Relaxed point defects in Zr8N5 (P-4m2)

Each is one defect in a periodic cell, named by the atoms that it adds and removes. Nearby atoms may have rearranged, and its site needn't be the most stable one. Unless it was free, the lattice is the bulk crystal's, which may come from another functional.

Bi in place of one Zr atom (BiN25Zr39), relaxed in PBEsol:
65
Lattice="4.5313 -9.0627 0 9.0627 4.5313 0 -4.5313 -9.0627 9.2457" pbc="T T T"
N 6.777 -6.803 0.016
N 9.066 -4.547 0.007
N 11.355 -2.291 0.007
N 2.235 -2.236 0.004
N 9.069 -0.001 0.001
N 6.823 2.272 0.017
Zr 9.067 -6.799 0.121
Zr 9.085 -2.298 0.109
Zr 4.508 -2.239 0.106
Zr 4.527 -6.795 0.165
Zr 9.065 2.273 0.166
Zr 9.088 -4.559 2.208
Zr 4.501 -4.401 2.218
Zr 9.091 -0.13 2.212
Zr 4.507 0.023 2.199
N 9.066 -6.8 2.298
N 4.54 -6.515 2.337
N -0.006 -2.548 2.341
Zr 6.797 -2.257 2.35
N 9.078 -2.347 2.293
N 4.515 -2.186 2.29
Zr 2.293 -6.844 2.359
Zr 6.789 -6.779 2.36
Zr 11.34 -6.827 2.36
Zr 2.237 -2.213 2.357
Bi 4.528 -9.065 2.615
Zr 4.526 -11.446 4.503
Zr 0.022 -6.84 4.487
Zr 9.066 -6.803 4.49
Zr 4.536 -6.681 4.499
Zr 4.508 -2.21 4.487
N 2.267 -11.358 4.626
N 6.774 -11.32 4.618
N 2.28 -6.808 4.619
N 6.799 -6.775 4.617
N 6.798 -2.26 4.611
Zr 2.237 -4.533 4.738
Zr 6.834 -4.502 4.743
Zr 2.262 -13.621 4.766
Zr 2.366 -9.086 4.757
Zr 6.697 -9.044 4.762
Zr 2.272 -11.342 6.894
Zr 6.775 -11.327 6.879
N 2.277 -9.069 6.946
Zr -2.265 -6.793 6.879
Zr 2.284 -6.801 6.877
Zr 6.792 -6.782 6.876
Zr 4.528 -4.502 6.889
Zr -0.015 -13.607 7.011
N 2.257 -13.601 6.961
Zr 4.53 -13.623 7.026
N -2.255 -9.052 6.952
Zr 0.014 -9.057 7.011
Zr 4.534 -9.057 7.033
N 6.79 -9.053 6.951
N 2.256 -4.535 6.953
N 4.532 -4.524 8.968
Zr 2.25 -13.59 9.121
Zr 6.856 -13.603 9.111
Zr 2.279 -9.073 9.115
Zr 6.797 -9.061 9.125
Zr -2.322 -9.049 9.107
N -0.006 -13.591 9.24
N 2.266 -11.333 9.236
N -0.003 -9.051 9.243
